Relaxed surfaces of MnFe3Si4 (R3)

Miller indices refer to the conventional cell with roughly a = 6.2 Å, c = 7.6 Å. A slab's termination, or an adsorbate's site, needn't be the most stable one. Unless it was free, the lattice is the bulk crystal's, which may come from another functional.

A (10-11) slab (9 Fe, 3 Mn and 12 Si atoms, net moment 5.7 μB), relaxed in PBEsol with the first 8 atoms held:
24
Lattice="4.4177 0 0 -0.0038 4.4177 0 0 0 26.3099" pbc="T T F"
Si 3.504 0.095 11.638
Fe 1.206 0.986 11.558
Si 1.31 3.105 12.453
Fe 3.429 2.21 12.56
Mn -0.001 4.415 13.762
Si 2.126 0.916 13.862
Si 4.318 2.292 14.68
Fe 2.203 3.214 14.752
Si 3.312 0.089 7.235
Fe 1.108 0.915 7.341
Si 1.327 3.099 7.928
Fe 3.464 2.266 8.129
Mn 0.031 0.001 9.328
Si 2.187 0.932 9.47
Si 4.335 2.293 10.259
Fe 2.206 3.207 10.339
Fe 1.206 0.989 15.986
Si 3.49 0.108 16.063
Si 1.261 3.126 16.842
Fe 3.419 2.225 16.956
Mn 4.378 0.059 18.23
Si 2.117 0.998 18.387
Fe 2.243 3.239 19.016
Si 0.035 2.299 19.076

A (01-12) slab (12 Fe, 4 Mn and 16 Si atoms, net moment 12 μB), relaxed in PBEsol with the first 14 atoms held:
32
Lattice="4.4177 0 0 0 6.2449 0 0 0 26.3604" pbc="T T F"
Si 4.318 0.972 10.844
Fe 1.202 5.38 10.838
Fe 2.203 1.573 11.547
Mn 4.416 3.122 11.698
Si 2.122 3.701 12.417
Fe 3.425 5.537 12.412
Si 1.306 0 12.97
Si 3.496 1.572 13.39
Fe 1.199 2.258 13.963
Si 4.314 4.095 13.97
Fe 2.2 4.695 14.672
Mn 4.412 0 14.823
Si 2.118 0.579 15.542
Fe 3.422 2.414 15.537
Si 3.448 1.887 7.095
Si 0.01 4.09 7.704
Fe 1.26 2.209 7.761
Fe 2.235 4.65 8.387
Mn 0.009 0.06 8.466
Si 2.157 0.567 9.207
Fe 3.436 2.438 9.342
Si 1.306 3.117 9.852
Si 3.492 4.696 10.251
Si 1.292 3.097 16.119
Si 3.469 4.692 16.497
Fe 1.179 5.331 17.018
Si 4.352 0.989 17.182
Fe 2.194 1.532 17.832
Mn 4.392 3.174 18.055
Fe 3.414 5.586 18.578
Si 2.169 3.693 18.703
Si 1.2 6.04 19.194

A (11-23) slab (18 Fe, 6 Mn and 24 Si atoms, net moment 15.6 μB), relaxed in PBEsol with the first 16 atoms held:
48
Lattice="4.4177 0 0 -0.0038 9.8749 0 0 0 24.79" pbc="T T F"
Fe 3.425 2.517 11.135
Si 4.314 7.566 11.093
Mn 4.416 0.001 11.221
Si 3.496 4.989 11.342
Si 1.306 3.365 11.44
Fe 2.2 8.358 11.569
Si 2.122 0.778 11.721
Fe 1.199 5.822 11.668
Si 4.314 1.642 13.069
Fe 3.422 6.468 13.112
Mn 4.412 3.952 13.198
Si 3.492 8.94 13.318
Si 1.303 7.316 13.417
Fe 2.2 2.434 13.545
Fe 1.195 9.773 13.644
Si 2.118 4.728 13.697
Si 4.383 9.463 7.106
Mn 0.018 1.946 7.238
Fe 3.512 4.625 7.278
Si 3.434 7.006 7.306
Si 1.344 5.358 7.425
Fe 2.225 0.407 7.598
Si 2.199 2.769 7.66
Fe 1.224 7.736 7.788
Si 4.33 3.61 9.125
Mn 0.002 5.937 9.238
Fe 3.433 8.424 9.168
Si 3.482 1.018 9.366
Si 1.303 9.294 9.458
Fe 2.196 4.391 9.597
Fe 1.205 1.877 9.673
Si 2.139 6.686 9.741
Fe 3.442 0.554 15.098
Si 4.303 5.595 15.061
Mn 4.399 7.911 15.206
Si 3.472 3.025 15.294
Si 1.279 1.401 15.388
Fe 2.178 6.386 15.492
Fe 1.189 3.843 15.61
Si 2.134 8.709 15.675
Fe 3.397 4.537 16.999
Mn 4.406 2.042 17.216
Si 4.337 9.55 17.199
Fe 2.168 0.521 17.407
Si 1.226 5.298 17.404
Si 3.415 6.904 17.378
Fe 1.182 7.677 17.449
Si 2.174 2.806 17.717

A (3-1-21) slab (18 Fe, 6 Mn and 24 Si atoms, net moment 16 μB), relaxed in PBEsol with the first 16 atoms held:
48
Lattice="4.4177 0 0 -0.0113 9.8816 0 0 0 24.7716" pbc="T T F"
Fe 2.211 1.333 11.123
Si 1.31 6.138 11.09
Fe 1.206 3.842 11.237
Si 2.122 8.761 11.354
Si 4.325 0.476 11.471
Fe 3.429 5.385 11.586
Si 3.504 3.081 11.707
Mn -0.001 7.895 11.675
Si 1.314 2.186 13.065
Fe 2.203 7.263 13.098
Fe 1.199 9.772 13.212
Si 2.126 4.809 13.329
Si 4.318 6.406 13.446
Fe 3.433 1.433 13.56
Mn 0.002 3.944 13.65
Si 3.496 9.011 13.682
Si 1.338 4.173 7.112
Fe 2.095 9.128 7.248
Si 2.232 6.775 7.348
Fe 1.152 1.896 7.443
Si 4.264 8.46 7.468
Si 3.391 1.092 7.578
Fe 3.491 3.425 7.638
Mn 0.035 5.972 7.732
Si 1.321 0.194 9.137
Fe 2.213 5.299 9.146
Fe 1.185 7.771 9.249
Si 2.158 2.854 9.383
Si 4.343 4.437 9.496
Fe 3.435 9.353 9.609
Mn -0.001 1.953 9.66
Si 3.482 7.055 9.736
Fe 2.198 3.305 15.066
Si 1.298 8.095 15.052
Fe 1.205 5.8 15.205
Si 2.149 0.862 15.292
Si 4.343 2.458 15.408
Fe 3.426 7.359 15.54
Mn 0.001 9.876 15.643
Si 3.483 5.052 15.651
Fe 2.206 9.218 16.98
Fe 1.185 1.832 17.143
Si 1.29 4.168 17.111
Si 2.068 6.856 17.333
Fe 3.463 3.424 17.412
Si 4.379 8.417 17.445
Mn 4.295 6 17.626
Si 3.411 1.131 17.662

A (11-20) slab (12 Fe, 4 Mn and 16 Si atoms, net moment 12.1 μB), relaxed in PBEsol with the first 14 atoms held:
32
Lattice="4.4177 0 0 0.0075 6.2502 0 0 0 26.3766" pbc="T T F"
Si 0.91 1.679 10.862
Fe 2.211 6.086 10.863
Fe 3.208 2.252 11.548
Fe 0.985 3.826 11.705
Si 3.104 4.384 12.413
Mn 4.415 6.236 12.413
Si 2.285 0.706 12.992
Si 0.092 2.258 13.385
Fe 2.207 2.961 13.985
Si 0.914 4.804 13.984
Fe 3.212 5.377 14.671
Fe 0.981 0.701 14.827
Si 3.1 1.259 15.535
Mn 4.412 3.111 15.535
Si 0.015 2.353 7.139
Si 0.983 4.826 7.73
Fe 2.215 2.896 7.792
Fe 3.209 5.3 8.431
Fe 1.006 0.751 8.572
Si 3.153 1.218 9.189
Mn 4.407 3.151 9.323
Si 2.267 3.823 9.895
Si 0.097 5.417 10.246
Si 2.283 3.817 16.146
Si 0.084 5.399 16.49
Fe 2.218 6.06 17.065
Si 0.981 1.707 17.2
Fe 3.25 2.242 17.794
Fe 0.912 3.867 17.95
Si 3.093 4.4 18.647
Mn 0.069 0.039 18.69
Si 2.292 0.627 19.243

A (02-21) slab (15 Fe, 5 Mn and 20 Si atoms, net moment 10.7 μB), relaxed in PBEsol with the first 16 atoms held:
40
Lattice="6.2449 0 0 -3.1225 5.4144 0 0 0 26.7306" pbc="T T F"
Fe 2.258 2.119 11.083
Mn 0 3.598 11.09
Fe 2.414 4.819 11.102
Si -1.551 5.326 11.941
Fe 4.695 1.71 12.24
Si 0.579 2.279 12.903
Si 3.122 3.264 12.884
Si 0.972 4.992 12.886
Fe -0.865 3.926 13.633
Mn 3.122 5.405 13.64
Fe 2.414 1.212 13.652
Si 4.694 1.719 14.491
Fe 1.573 3.517 14.79
Si 0.972 1.385 15.436
Si 0 5.071 15.434
Si 3.701 4.086 15.453
Fe 1.615 3.463 7.291
Si 0.913 1.382 7.794
Si 3.712 4.097 7.793
Si 0.037 5.02 7.8
Fe 5.334 0.314 8.54
Mn 3.175 1.799 8.474
Fe -0.736 2.971 8.548
Si 1.557 3.512 9.443
Fe -1.552 5.327 9.653
Si 0.004 1.457 10.342
Si 4.097 3.199 10.349
Si 3.688 0.463 10.362
Fe 5.377 0.343 16.187
Mn 3.14 1.796 16.226
Fe -0.732 2.999 16.229
Si 1.562 3.528 16.984
Fe -1.53 5.329 17.261
Si 3.716 0.531 18.138
Si -0.033 1.453 18.078
Si 4.075 3.212 18.112
Fe 2.142 2.099 18.633
Fe 2.431 4.767 18.629
Mn 0.05 3.724 18.762
Si -1.685 5.376 19.543

A (12-35) slab (27 Fe, 9 Mn and 36 Si atoms, net moment 26.6 μB), relaxed in PBEsol with the first 28 atoms held:
72
Lattice="4.4177 0 0 -0.0038 15.922 0 0 0 25.2082" pbc="T T F"
Si 2.122 5.608 10.671
Si 1.306 8.211 10.714
Si 3.496 9.834 10.817
Si 4.314 12.422 10.89
Fe 1.199 10.62 11.245
Mn 4.412 14.698 11.305
Fe 3.425 1.283 11.531
Fe 2.2 13.148 11.461
Si 1.306 2.087 11.94
Si 2.118 15.407 11.897
Si 3.496 3.711 12.043
Si 4.314 6.298 12.116
Fe 1.199 4.496 12.47
Mn 4.412 8.574 12.53
Fe 2.2 7.025 12.687
Fe 3.422 11.082 12.757
Si 2.118 9.283 13.122
Si 1.303 11.886 13.165
Si 4.314 0.175 13.341
Si 3.492 13.509 13.269
Fe 1.195 14.295 13.696
Mn 4.412 2.451 13.756
Fe 2.2 0.902 13.913
Fe 3.422 4.958 13.983
Si 2.118 3.16 14.348
Si 1.303 5.762 14.391
Si 3.492 7.386 14.494
Si 4.31 9.973 14.567
Si 3.462 12.573 7.042
Si 0.016 14.857 7.188
Mn 0.033 1.239 7.598
Fe 1.271 13.032 7.627
Fe 2.242 15.552 7.762
Fe 3.51 3.861 7.97
Si 2.212 1.97 8.12
Si 1.34 4.569 8.208
Si 3.428 6.227 8.294
Si 4.387 8.691 8.414
Mn 0.004 11.035 8.736
Fe 1.217 6.88 8.854
Fe 2.22 9.422 8.995
Fe 3.44 13.56 9.131
Si 2.154 11.7 9.366
Si 1.309 14.333 9.497
Si 3.489 0.03 9.593
Si 4.333 2.625 9.679
Fe 1.211 0.834 10
Mn 4.41 4.919 10.077
Fe 2.195 3.341 10.24
Fe 3.43 7.397 10.316
Fe 1.195 8.161 14.915
Mn 4.403 12.25 15.016
Fe 2.182 10.699 15.108
Fe 3.444 14.76 15.218
Si 2.14 12.985 15.586
Si 1.281 15.56 15.611
Si 3.468 1.27 15.704
Si 4.356 3.884 15.864
Fe 1.185 1.995 16.086
Mn 0.003 6.181 16.286
Fe 2.192 4.561 16.401
Fe 3.401 8.671 16.37
Si 2.189 6.846 16.851
Si 1.231 9.38 16.872
Si 3.417 10.974 17.046
Fe 1.181 11.736 17.208
Si 4.365 13.65 17.188
Mn 4.407 0.086 17.512
Fe 2.189 14.45 17.501
Fe 3.426 2.574 17.564
Si 2.187 0.754 18.073
Si 1.21 3.125 18.08

A (21-34) slab (24 Fe, 8 Mn and 32 Si atoms, net moment 23.9 μB), relaxed in PBEsol with the first 25 atoms held:
64
Lattice="4.4177 0 0 -0.0075 13.9664 0 0 0 25.1995" pbc="T T F"
Fe 2.207 6.922 10.494
Si 3.504 3.555 10.745
Fe 3.433 1.079 10.891
Fe 1.206 4.426 10.951
Si 1.314 1.962 11.073
Mn -0.001 12.566 11.332
Si 4.318 10.262 11.531
Si 2.122 13.406 11.717
Fe 2.203 11.113 11.891
Si 3.5 7.746 12.142
Fe 3.429 5.27 12.288
Fe 1.202 8.616 12.348
Si 1.31 6.153 12.47
Mn 0.002 2.791 12.729
Si 4.322 0.486 12.929
Si 2.126 3.631 13.114
Fe 2.207 1.338 13.288
Si 3.496 11.937 13.54
Fe 3.425 9.461 13.685
Fe 1.199 12.807 13.745
Si 1.306 10.344 13.867
Mn -0.001 6.982 14.127
Si 4.318 4.677 14.326
Si 2.122 7.822 14.511
Fe 2.203 5.528 14.686
Mn 0.134 13.855 7.217
Si 4.389 11.518 7.3
Si 2.329 0.848 7.58
Fe 2.238 12.439 7.692
Si 3.463 9.149 7.873
Fe 3.522 6.792 8.18
Si 1.346 7.553 8.211
Fe 1.253 9.956 8.235
Mn 0.006 4.236 8.487
Si 4.353 1.884 8.663
Si 2.18 5.035 8.824
Fe 2.219 2.689 9.065
Si 3.478 13.292 9.38
Fe 3.443 10.835 9.503
Fe 1.211 0.231 9.56
Si 1.305 11.731 9.67
Mn 0.015 8.39 9.933
Si 4.345 6.082 10.163
Si 2.149 9.204 10.322
Si 3.482 2.167 14.928
Fe 1.196 3.021 15.138
Fe 3.462 13.673 15.087
Si 1.301 0.58 15.264
Mn -0.003 11.198 15.543
Si 4.372 8.867 15.669
Si 2.152 12.062 15.882
Fe 2.23 9.729 16.055
Fe 3.403 3.896 16.406
Si 3.457 6.212 16.508
Fe 1.184 7.168 16.537
Si 1.22 4.746 16.697
Mn 4.416 1.477 16.977
Si 4.395 13.1 17.289
Si 2.179 2.294 17.364
Fe 2.214 13.951 17.392
Fe 3.275 8.212 17.683
Si 3.498 10.647 17.826
Fe 1.27 11.299 17.797
Si 1.054 8.959 18.011

A (21-34) slab (24 Fe, 8 Mn and 32 Si atoms, net moment 23.6 μB), relaxed in PBEsol with the first 25 atoms held:
64
Lattice="4.4177 0 0 -0.0075 13.9664 0 0 0 25.2074" pbc="T T F"
Mn 4.416 1.397 10.522
Si 4.31 13.059 10.721
Si 2.122 2.237 10.906
Fe 2.196 13.91 11.081
Si 3.492 10.543 11.332
Fe 3.422 8.067 11.478
Fe 1.195 11.414 11.537
Si 1.303 8.95 11.66
Mn 4.412 5.588 11.919
Si 4.314 3.283 12.118
Si 2.118 6.428 12.304
Fe 2.2 4.135 12.478
Si 3.496 0.768 12.729
Fe 1.199 1.638 12.935
Fe 3.418 12.258 12.875
Si 1.299 13.141 13.057
Mn 4.409 9.779 13.316
Si 4.31 7.474 13.516
Si 2.114 10.619 13.701
Fe 2.196 8.326 13.875
Si 3.492 4.959 14.127
Fe 3.422 2.482 14.272
Fe 1.195 5.829 14.332
Si 1.303 3.365 14.454
Mn 4.412 0.003 14.714
Si 3.233 11.962 7.147
Fe 3.569 9.619 7.385
Si 1.388 10.231 7.417
Fe 1.048 12.651 7.543
Mn 0.051 6.949 7.698
Si 4.372 4.596 7.899
Si 2.235 7.819 7.996
Fe 2.221 5.48 8.268
Si 3.43 2.165 8.475
Si 1.289 0.677 8.72
Fe 3.424 13.718 8.682
Fe 1.219 3.002 8.817
Mn 0.022 11.175 9.12
Si 4.338 8.845 9.351
Si 2.168 12.018 9.55
Fe 2.197 9.695 9.696
Si 3.487 6.333 9.933
Fe 3.427 3.873 10.093
Fe 1.216 7.218 10.127
Si 1.3 4.774 10.254
Si 4.309 11.666 14.918
Si 2.136 0.855 15.082
Fe 2.187 12.511 15.242
Si 3.473 9.164 15.52
Fe 3.425 6.684 15.648
Fe 1.197 10.019 15.721
Si 1.267 7.577 15.824
Mn 4.4 4.231 16.171
Si 4.328 1.894 16.46
Fe 2.153 2.736 16.588
Si 2.146 5.048 16.662
Fe 1.207 0.109 16.998
Fe 3.417 10.908 16.988
Si 3.433 13.305 17.024
Si 1.241 11.723 17.285
Mn -0.004 8.486 17.571
Si 0.056 6.114 17.678
Fe 2.28 7.071 17.907
Si 2.175 9.349 17.978

A (10-11) slab (9 Fe, 3 Mn and 12 Si atoms, net moment 7.1 μB), relaxed in PBEsol with the first 8 atoms held:
24
Lattice="4.4177 0 0 -0.0038 4.4177 0 0 0 26.3303" pbc="T T F"
Mn 0.002 4.412 11.558
Si 2.129 0.912 11.657
Si 4.322 2.288 12.476
Fe 2.207 3.21 12.548
Fe 1.206 0.986 13.771
Si 3.504 0.095 13.851
Si 1.31 3.105 14.666
Fe 3.429 2.21 14.773
Mn 0.095 4.417 7.204
Si 2.287 0.965 7.272
Si 4.336 2.249 7.967
Fe 2.203 3.17 8.123
Fe 1.201 0.984 9.358
Si 3.472 0.072 9.465
Si 1.302 3.1 10.24
Fe 3.432 2.206 10.35
Mn 0 4.411 15.979
Si 2.138 0.913 16.082
Si 4.371 2.271 16.864
Fe 2.223 3.213 16.95
Fe 1.222 0.943 18.19
Si 3.491 0.073 18.41
Fe 3.342 2.265 19.008
Si 1.134 3.122 19.04

A (4-1-32) slab (24 Fe, 8 Mn and 32 Si atoms, net moment 22.5 μB), relaxed in PBEsol with the first 25 atoms held:
64
Lattice="4.4177 0 0 -0.015 13.9735 0 0 0 25.2055" pbc="T T F"
Fe 1.195 12.811 10.519
Si 1.314 1.131 10.698
Si 3.492 11.991 10.877
Fe 3.433 0.315 11.082
Si 2.126 3.691 11.33
Fe 2.203 6.152 11.449
Mn 0.002 2.788 11.526
Si 4.318 5.255 11.672
Fe 1.199 8.62 11.915
Si 1.303 10.913 12.095
Si 3.496 7.8 12.273
Fe 3.422 10.098 12.479
Si 2.114 13.473 12.727
Fe 2.207 1.961 12.845
Mn -0.009 12.57 12.923
Si 4.322 1.064 13.068
Fe 1.202 4.429 13.312
Si 1.306 6.722 13.491
Si 3.5 3.609 13.67
Fe 3.425 5.907 13.876
Si 2.118 9.282 14.123
Fe 2.196 11.743 14.242
Mn -0.005 8.379 14.319
Si 4.31 10.846 14.465
Fe 1.206 0.238 14.709
Si 2.375 2.35 7.175
Fe 2.087 4.634 7.34
Mn 0.171 1.49 7.443
Si 4.279 4.02 7.434
Si 3.368 6.424 7.896
Fe 1.13 7.249 7.885
Si 1.345 9.553 7.872
Fe 3.487 8.713 8.286
Si 2.168 12.097 8.474
Fe 2.232 0.517 8.652
Si 4.334 13.51 8.736
Mn 0.004 11.162 8.772
Fe 1.181 3.032 9.128
Si 1.311 5.329 9.328
Si 3.468 2.209 9.53
Fe 3.442 4.53 9.687
Si 2.144 7.909 9.939
Mn 4.399 6.979 10.096
Fe 2.202 10.352 10.058
Si 4.329 9.441 10.285
Si 1.298 2.516 14.891
Si 3.475 13.397 15.047
Fe 3.422 1.712 15.277
Si 2.141 5.086 15.511
Fe 2.208 7.558 15.628
Mn -0.003 4.181 15.731
Si 4.347 6.636 15.821
Fe 1.192 9.979 16.122
Si 1.282 12.296 16.379
Si 3.453 9.248 16.634
Fe 3.455 11.563 16.566
Si 2.068 0.948 16.976
Fe 2.194 3.336 16.964
Mn 4.296 0.06 17.141
Si 4.37 2.477 17.308
Fe 1.183 5.799 17.48
Si 1.107 8.148 17.624
Si 3.414 4.964 17.911
Fe 3.294 7.241 17.877

A (4-3-11) slab (21 Fe, 7 Mn and 28 Si atoms, net moment 21.7 μB), relaxed in PBEsol with the first 21 atoms held:
56
Lattice="6.2502 0 0 3.1145 9.3709 0 0 0 24.3132" pbc="T T F"
Si 2.253 3.757 10.222
Fe 5.376 0.391 10.396
Si 4.8 2.785 10.514
Si 6.948 5.984 10.592
Mn 6.226 8.34 10.811
Si 1.257 0.203 11.247
Fe 6.947 2.437 11.285
Fe 2.953 5.729 11.556
Si 8.498 7.922 11.694
Fe 5.37 4.556 11.868
Si 4.794 6.95 11.986
Si 3.828 0.779 12.064
Mn 3.106 3.134 12.283
Si 7.502 4.369 12.719
Fe 6.942 6.602 12.757
Fe 6.083 0.523 13.028
Si 5.378 2.717 13.166
Fe 5.365 8.721 13.34
Si 1.675 1.745 13.458
Si 3.823 4.944 13.536
Mn 3.101 7.299 13.755
Fe 6.065 2.674 7.327
Si 5.356 4.904 7.313
Si 1.728 3.922 7.547
Fe 2.163 1.606 7.586
Si 3.819 6.947 7.662
Mn 3.223 9.321 7.839
Si 4.399 1.207 8.179
Fe 3.855 3.434 8.354
Si 5.431 8.923 8.648
Fe 6.014 6.711 8.665
Fe 2.247 5.631 8.929
Si 7.912 7.944 8.961
Si 0.666 1.784 9.209
Mn 6.256 4.168 9.346
Si 4.356 5.388 9.761
Fe 3.826 7.658 9.842
Fe 2.978 1.523 10.067
Fe 3.828 1.392 14.247
Si 7.493 8.529 14.185
Fe 6.082 4.685 14.445
Si 5.389 6.877 14.618
Fe 2.245 3.493 14.855
Si 7.946 5.835 14.984
Si 3.799 9.097 14.958
Mn 6.194 2.124 15.328
Si 4.385 3.432 15.646
Fe 3.844 5.646 15.707
Fe 6.027 8.789 16.003
Si 2.236 1.653 16.105
Fe 8.473 7.687 16.231
Si 4.777 0.617 16.378
Si 6.899 3.981 16.511
Mn 6.347 6.302 16.739
Fe 0.688 0.28 17.041
Si 4.337 7.425 17.118

A (13-41) slab (21 Fe, 7 Mn and 28 Si atoms, net moment 21.1 μB), relaxed in PBEsol with the first 21 atoms held:
56
Lattice="6.2502 0 0 3.1145 9.3709 0 0 0 24.3279" pbc="T T F"
Fe 6.412 0.513 10.576
Si 7.112 2.885 10.777
Si 4.982 6.046 10.864
Fe 5.538 8.45 10.962
Si 2.411 5.085 11.138
Mn 3.128 7.281 11.3
Fe 3.994 1.229 11.556
Si 4.565 3.458 11.616
Fe 6.407 4.678 12.048
Si 7.106 7.051 12.249
Si 1.863 0.841 12.336
Fe 2.418 3.245 12.434
Si 8.656 9.25 12.61
Mn 6.259 2.075 12.772
Fe 3.989 5.394 13.028
Si 4.56 7.623 13.088
Fe 6.401 8.843 13.52
Si 3.987 1.845 13.722
Si 1.857 5.006 13.808
Fe 8.663 7.41 13.906
Si 5.536 4.045 14.082
Si 1.435 0.434 7.177
Fe 4.028 7.589 7.268
Fe 3.387 1.518 7.731
Si 4.006 3.811 7.776
Si 8.143 7.155 7.947
Fe 5.509 0.14 8.048
Si 5.502 6.141 8.201
Mn 6.25 8.382 8.278
Fe 0.92 2.195 8.601
Si 7.671 4.418 8.71
Fe 3.247 5.658 9.016
Si 5.033 1.957 9.368
Si 3.972 8.103 9.358
Fe 5.537 4.306 9.463
Si 2.419 0.914 9.709
Mn 3.121 3.116 9.85
Fe 7.106 6.43 10.064
Si 7.684 8.659 10.144
Mn 6.269 6.28 14.272
Fe 0.884 0.196 14.454
Si 1.417 2.46 14.586
Fe 3.311 3.64 14.956
Si 3.94 5.995 15.123
Fe 5.553 2.149 15.378
Si 8.108 9.192 15.366
Mn 3.087 1.094 15.721
Si 5.541 8.24 15.673
Fe 7.111 4.406 15.955
Si 7.699 6.656 16.157
Fe 3.373 7.796 16.371
Si 0.8 0.758 16.663
Fe 5.501 6.148 16.7
Si 4.962 3.836 16.758
Si 2.395 2.976 17.001
Mn 3.096 5.242 17.188

A (5-2-31) slab (27 Fe, 9 Mn and 36 Si atoms, net moment 27.5 μB), relaxed in PBEsol with the first 28 atoms held:
72
Lattice="4.4177 0 0 -0.0188 15.9345 0 0 0 25.2215" pbc="T T F"
Si 3.496 9.924 10.644
Si 4.318 7.31 10.733
Si 2.126 5.711 10.814
Si 1.314 3.075 10.878
Mn 0.002 4.892 11.241
Fe 1.21 0.815 11.308
Fe 3.433 2.389 11.463
Fe 2.196 14.246 11.506
Si 3.507 0.119 11.869
Si 2.118 11.84 12.039
Si 4.31 13.439 11.958
Si 1.306 9.204 12.103
Fe 1.202 6.944 12.533
Mn -0.005 11.021 12.466
Fe 2.207 4.44 12.731
Fe 3.425 8.518 12.688
Si 3.5 6.248 13.093
Si 4.322 3.634 13.182
Si 2.129 2.035 13.264
Si 1.299 15.333 13.327
Mn 0.006 1.215 13.69
Fe 1.195 13.073 13.757
Fe 3.418 14.647 13.912
Fe 2.2 10.57 13.956
Si 3.492 12.377 14.318
Si 4.314 9.763 14.407
Si 2.122 8.164 14.489
Si 1.31 5.528 14.552
Si 2.096 3.185 7.127
Si 1.326 0.667 7.204
Mn 4.319 2.494 7.55
Fe 1.132 14.36 7.777
Fe 3.479 15.876 7.798
Fe 2.094 11.683 7.917
Si 3.372 13.556 8.02
Si 4.264 11.051 8.224
Si 2.242 9.37 8.309
Si 1.317 6.715 8.421
Mn 0.044 8.609 8.783
Fe 1.155 4.47 8.866
Fe 3.477 6.104 9.026
Fe 2.2 1.95 9.099
Si 3.422 3.843 9.339
Si 4.336 1.185 9.525
Si 2.134 15.529 9.597
Si 1.308 12.862 9.671
Mn 4.397 14.667 9.98
Fe 1.189 10.59 10.076
Fe 3.435 12.203 10.236
Fe 2.203 8.127 10.271
Mn -0.007 7.348 14.941
Fe 1.21 3.258 15.001
Fe 3.431 4.846 15.141
Fe 2.2 0.762 15.176
Si 3.487 2.567 15.539
Si 4.324 15.91 15.618
Si 2.134 14.294 15.689
Si 1.233 11.599 15.855
Mn -0.007 13.524 16.113
Fe 1.177 9.335 16.192
Fe 2.214 6.863 16.35
Fe 3.384 11.025 16.373
Si 3.404 8.747 16.786
Si 4.386 6.127 16.909
Si 2.068 4.564 16.978
Si 1.284 1.863 17.089
Mn 4.297 3.749 17.383
Fe 1.176 15.479 17.417
Fe 3.459 1.154 17.494
Fe 2.165 12.961 17.56
Si 3.4 14.827 18.013
Si 4.367 12.304 18.095

A (4-1-32) slab (24 Fe, 8 Mn and 32 Si atoms, net moment 23.4 μB), relaxed in PBEsol with the first 25 atoms held:
64
Lattice="4.4177 0 0 -0.015 13.9735 0 0 0 25.2095" pbc="T T F"
Fe 3.425 8.698 10.497
Si 2.118 12.073 10.744
Fe 2.211 0.561 10.863
Mn -0.005 11.17 10.941
Si 4.31 13.637 11.086
Fe 1.206 3.028 11.33
Si 1.31 5.322 11.509
Si 3.504 2.209 11.688
Fe 3.429 4.506 11.893
Si 2.122 7.882 12.141
Mn -0.001 6.979 12.337
Fe 2.2 10.343 12.26
Si 4.314 9.446 12.483
Fe 1.195 12.811 12.727
Si 1.314 1.131 12.906
Si 3.492 11.991 13.084
Fe 3.433 0.315 13.29
Si 2.126 3.691 13.538
Mn 0.002 2.788 13.734
Fe 2.203 6.152 13.656
Si 4.318 5.255 13.88
Fe 1.199 8.62 14.123
Si 1.303 10.913 14.303
Si 3.496 7.8 14.481
Fe 3.422 10.098 14.687
Si 1.35 3.985 7.287
Fe 1.101 1.705 7.354
Si 3.308 0.79 7.528
Fe 3.486 3.129 7.708
Si 2.196 6.497 7.892
Mn 0.003 5.629 8.155
Si 4.271 8.155 8.249
Fe 2.097 8.849 8.15
Si 1.28 13.652 8.583
Fe 1.144 11.35 8.682
Si 3.387 10.621 8.757
Fe 3.43 12.937 9.074
Si 2.176 2.323 9.378
Mn 0.026 1.384 9.536
Fe 2.202 4.772 9.468
Si 4.341 3.867 9.692
Fe 1.173 7.199 9.916
Si 1.297 9.489 10.158
Si 3.474 6.417 10.298
Si 2.132 13.492 14.92
Fe 2.187 1.952 15.045
Mn 0 12.583 15.157
Si 4.336 1.073 15.27
Fe 1.2 4.398 15.524
Si 1.251 6.709 15.658
Si 3.478 3.587 15.856
Fe 3.404 5.895 16.071
Fe 2.211 11.754 16.377
Si 2.15 9.429 16.49
Mn -0.005 8.436 16.553
Si 4.379 10.839 16.71
Fe 1.184 0.202 16.901
Si 1.259 2.519 17.2
Si 3.401 13.411 17.318
Fe 3.439 1.751 17.392
Si 2.017 5.052 17.737
Fe 2.296 7.45 17.672
Mn 4.235 4.274 17.942
Si 0.089 6.673 18.071

A (01-15) slab (21 Fe, 7 Mn and 28 Si atoms, net moment 22.4 μB), relaxed in PBEsol with the first 21 atoms held:
56
Lattice="6.2449 0 0 3.1225 9.3683 0 0 0 24.3337" pbc="T T F"
Si 1.572 3.424 10.254
Fe 4.695 0.054 10.422
Si 4.095 2.459 10.527
Si 6.245 5.628 10.589
Fe 5.537 7.981 10.83
Mn 6.245 2.082 11.299
Si 3.701 9.209 11.269
Fe 2.258 5.399 11.561
Si 7.816 7.589 11.728
Fe 4.695 4.219 11.895
Si 4.095 6.624 12.001
Si 3.122 0.425 12.062
Fe 2.414 2.778 12.303
Si 6.824 4.005 12.743
Mn 6.245 6.247 12.773
Fe 5.38 0.195 13.035
Si 4.694 2.385 13.202
Fe 4.695 8.383 13.369
Si 0.972 1.42 13.475
Si 3.122 4.589 13.536
Fe 2.414 6.942 13.777
Fe 5.336 2.233 7.237
Si 4.916 4.538 7.312
Si 7.207 3.538 7.53
Fe 1.513 1.252 7.593
Si 3.158 6.609 7.666
Fe 8.801 8.966 7.964
Si 3.732 0.798 8.166
Mn 3.168 3.106 8.297
Si 4.755 8.577 8.645
Fe 5.322 6.368 8.661
Fe 7.831 5.264 8.92
Si 7.203 7.603 8.925
Si 6.211 1.476 9.175
Fe 5.568 3.811 9.411
Si 3.7 5.03 9.775
Mn 3.126 7.307 9.858
Fe 2.302 1.211 10.056
Si 6.823 8.171 14.22
Mn 3.118 1.046 14.269
Fe 5.357 4.343 14.442
Si 4.691 6.543 14.616
Fe 1.538 3.177 14.881
Si 7.238 5.522 14.988
Si 3.105 8.733 14.99
Fe 5.51 1.778 15.349
Si 3.684 3.024 15.621
Mn 3.167 5.257 15.811
Fe 5.326 8.478 16.021
Si 1.515 1.313 16.094
Fe 7.793 7.348 16.299
Si 4.106 0.265 16.364
Si 6.15 3.696 16.505
Fe 5.595 5.974 16.621
Si 3.693 7.074 17.199
Mn 3.123 9.329 17.212
